Relaxed structures: Zr5In3

One point defect at a time was put into Zr5In3: In vacancy; O interstitial. The perfect cell has 32 atoms. Its lattice was held, and the atoms relaxed.

Zr5In3 (P63/mcm), relaxed in r2SCAN:
{"group": "P6_3/mcm", "cell": {"a": 8.535, "c": 5.838}, "sites": [["In", "6g", 0, 0.3947, 0.75], ["Zr", "4d", "1/3", "2/3", 0], ["Zr", "6g", 0, 0.2354, 0.25]]}

Zr5In3 (P63/mcm), relaxed in PBEsol:
{"group": "P6_3/mcm", "cell": {"a": 8.516, "c": 5.629}, "sites": [["In", "6g", 0, 0.3943, 0.25], ["Zr", "4d", "1/3", "2/3", 0], ["Zr", "6g", 0, 0.2344, 0.75]]}

A neutral In vacancy in Zr5In3 (P63/mcm), 32-atom cell, relaxed in r2SCAN:
{"group": "Amm2", "cell": {"a": 11.677, "b": 14.783, "c": 8.535}, "sites": [["In", "2b", 0.5, 0, 0.6037], ["In", "4c", 0.2521, 0, 0.3908], ["In", "4d", 0, 0.1989, 0.1974], ["In", "4e", 0.5, 0.197, 0.1987], ["In", "8f", 0.2437, 0.199, 0.8051], ["Zr", "2a", 0, 0, 0.2156], ["Zr", "2b", 0.5, 0, 0.2389], ["Zr", "4c", 0.2509, 0, 0.7619], ["Zr", "4d", 0, 0.1162, 0.8793], ["Zr", "4e", 0.5, 0.1196, 0.8805], ["Zr", "8f", 0.12, 0.1571, 0.5051], ["Zr", "8f", 0.2484, 0.1184, 0.117], ["Zr", "8f", 0.3696, 0.1679, 0.5026]]}

A neutral In vacancy in Zr5In3 (P63/mcm), 32-atom cell, relaxed in PBEsol:
{"group": "Amm2", "cell": {"a": 11.257, "b": 14.75, "c": 8.516}, "sites": [["In", "2b", 0.5, 0, 0.3969], ["In", "4c", 0.2535, 0, 0.6108], ["In", "4d", 0, 0.1996, 0.803], ["In", "4e", 0.5, 0.1971, 0.8008], ["In", "8f", 0.2426, 0.2002, 0.1949], ["Zr", "2a", 0, 0, 0.7822], ["Zr", "2b", 0.5, 0, 0.7652], ["Zr", "4c", 0.2461, 0, 0.2354], ["Zr", "4d", 0, 0.1138, 0.1196], ["Zr", "4e", 0.5, 0.1188, 0.1189], ["Zr", "8f", 0.1186, 0.1542, 0.4943], ["Zr", "8f", 0.2477, 0.1173, 0.8852], ["Zr", "8f", 0.3692, 0.1677, 0.4968]]}

A neutral O interstitial in Zr5In3 (P63/mcm), 32-atom cell, relaxed in r2SCAN:
{"group": "P-31m", "cell": {"a": 8.535, "c": 11.677}, "sites": [["In", "6k", 0, 0.3936, 0.1259], ["In", "6k", 0, 0.3992, 0.6259], ["O", "1b", 0, 0, 0.5], ["Zr", "2c", "1/3", "2/3", 0], ["Zr", "2d", "1/3", "2/3", 0.5], ["Zr", "4h", "1/3", "2/3", 0.2471], ["Zr", "6k", 0, 0.2282, 0.3794], ["Zr", "6k", 0, 0.2352, 0.874]]}

A neutral O interstitial in Zr5In3 (P63/mcm), 32-atom cell, relaxed in PBEsol:
{"group": "P-31m", "cell": {"a": 8.516, "c": 11.257}, "sites": [["In", "6k", 0, 0.3934, 0.1263], ["In", "6k", 0, 0.3986, 0.6249], ["O", "1b", 0, 0, 0.5], ["Zr", "2c", "1/3", "2/3", 0], ["Zr", "2d", "1/3", "2/3", 0.5], ["Zr", "4h", "1/3", "2/3", 0.2485], ["Zr", "6k", 0, 0.2262, 0.3779], ["Zr", "6k", 0, 0.2338, 0.8735]]}
